Relaxed structures: P63/mmc InSe(0001) on I222 Ag2BaSnSe4(010)

4 cells of InSe(0001) on 1 of Ag2BaSnSe4(010), with [1-100] along [100]; the film is strained by +3.7% and +2.4% in the plane and −1.9% along its normal. The learned potential PET-MAD placed the film on the substrate, for up to three pairs of terminations. DFT then relaxed up to 6 Å on each side of the interface, with the rest of the substrate held and the rest of the film rigid, and the same atoms of each slab alone.

The interface (12 Ag, 6 Ba, 24 In, 48 Se and 6 Sn atoms), relaxed in r2SCAN+rVV10:
96
Lattice="7.139 0 0 0 8.3494 0 0 0 60.48" pbc="T T F"
Se 5.75 1.61 7.1
Se 1.395 6.733 7.106
Sn 0.005 0.002 8.466
Ag 3.738 1.453 8.641
Ag 3.413 6.893 8.639
Ba 0.001 4.172 8.751
Se 1.546 1.433 9.962
Se 5.599 6.924 9.968
Se 5.044 2.707 10.922
Se 2.097 5.639 10.922
Ba 3.57 0 12.378
Ag 0 2.683 12.378
Sn 3.57 4.175 12.378
Ag 0 5.667 12.378
Se 2.105 2.722 13.856
Se 5.034 5.627 13.856
Se 5.674 1.453 14.638
Se 1.465 6.897 14.638
Sn 0 0 16.117
Ag 3.57 1.492 16.117
Ba 0 4.175 16.117
Ag 3.57 6.858 16.117
Se 1.465 1.453 17.596
Se 5.674 6.897 17.596
Se 5.034 2.722 18.378
Se 2.105 5.627 18.378
Ba 3.57 0 19.856
Ag 0 2.683 19.856
Sn 3.57 4.175 19.856
Ag 0 5.667 19.856
Se 2.105 2.722 21.335
Se 5.034 5.627 21.335
Se 5.674 1.453 22.117
Se 1.465 6.897 22.117
Ag 3.593 1.49 23.607
Ba 7.137 4.173 23.606
Ag 3.539 6.85 23.615
Sn 7.133 8.344 23.582
Se 1.482 1.436 25.045
Se 5.65 6.904 25.053
Se 5.087 2.715 25.992
Se 2.026 5.623 26.005
Ag 0.119 2.711 27.299
Ag 6.998 5.602 27.329
Ba 3.559 8.342 27.292
Sn 3.56 4.167 27.472
Se 2.117 2.598 28.834
Se 4.982 5.745 28.843
Se 0.24 1.688 31.626
Se 0.288 5.886 31.586
Se 3.821 7.997 31.59
Se 3.849 3.792 31.668
In 2.642 1.716 32.818
In 6.243 3.809 32.813
In 2.661 5.896 32.807
In 6.219 7.95 32.808
In 2.654 1.7 35.606
In 6.234 3.792 35.604
In 2.66 5.882 35.602
In 6.223 7.961 35.605
Se 0.267 1.703 36.798
Se 3.836 3.791 36.798
Se 0.267 5.878 36.798
Se 3.836 7.965 36.798
Se 2.664 1.701 39.892
Se 6.234 3.788 39.892
Se 2.664 5.875 39.892
Se 6.234 7.963 39.892
In 0.274 1.7 41.093
In 3.844 3.788 41.093
In 0.274 5.875 41.093
In 3.844 7.962 41.093
In 0.274 1.702 43.89
In 3.844 3.79 43.89
In 0.274 5.877 43.89
In 3.844 7.964 43.89
Se 2.664 1.702 45.091
Se 6.234 3.789 45.091
Se 2.664 5.877 45.091
Se 6.234 7.964 45.091
Se 0.267 1.707 48.189
Se 3.836 3.794 48.189
Se 0.267 5.881 48.189
Se 3.836 7.969 48.189
In 2.657 1.707 49.387
In 6.226 3.795 49.387
In 2.657 5.882 49.387
In 6.226 7.969 49.387
In 2.658 1.698 52.18
In 6.227 3.785 52.18
In 2.658 5.872 52.18
In 6.227 7.96 52.18
Se 0.268 1.702 53.379
Se 3.837 3.789 53.379
Se 0.268 5.877 53.379
Se 3.837 7.964 53.379

The strained slab of P63/mmc InSe(0001) alone (24 In and 24 Se atoms), relaxed in r2SCAN+rVV10:
48
Lattice="7.139 0 0 0 8.3494 0 0 0 35.84" pbc="T T F"
Se 0.267 1.696 7.032
Se 3.837 3.784 7.032
Se 0.267 5.871 7.032
Se 3.836 7.958 7.033
In 2.656 1.697 8.234
In 6.226 3.783 8.233
In 2.656 5.871 8.233
In 6.226 7.958 8.234
In 2.652 1.701 11.034
In 6.221 3.789 11.035
In 2.652 5.876 11.034
In 6.221 7.963 11.034
Se 0.261 1.701 12.227
Se 3.831 3.789 12.227
Se 0.261 5.876 12.227
Se 3.831 7.963 12.227
Se 2.659 1.699 15.322
Se 6.228 3.786 15.322
Se 2.659 5.873 15.322
Se 6.228 7.961 15.322
In 0.269 1.698 16.523
In 3.838 3.786 16.523
In 0.269 5.873 16.523
In 3.838 7.96 16.523
In 0.269 1.7 19.32
In 3.839 3.788 19.32
In 0.269 5.875 19.32
In 3.839 7.962 19.32
Se 2.659 1.7 20.52
Se 6.229 3.787 20.52
Se 2.659 5.875 20.52
Se 6.229 7.962 20.52
Se 0.262 1.705 23.619
Se 3.831 3.792 23.619
Se 0.262 5.879 23.619
Se 3.831 7.967 23.619
In 2.651 1.705 24.816
In 6.221 3.792 24.816
In 2.651 5.88 24.816
In 6.221 7.967 24.816
In 2.653 1.696 27.609
In 6.222 3.783 27.609
In 2.653 5.87 27.609
In 6.222 7.958 27.609
Se 0.263 1.7 28.808
Se 3.832 3.787 28.808
Se 0.263 5.875 28.808
Se 3.832 7.962 28.808
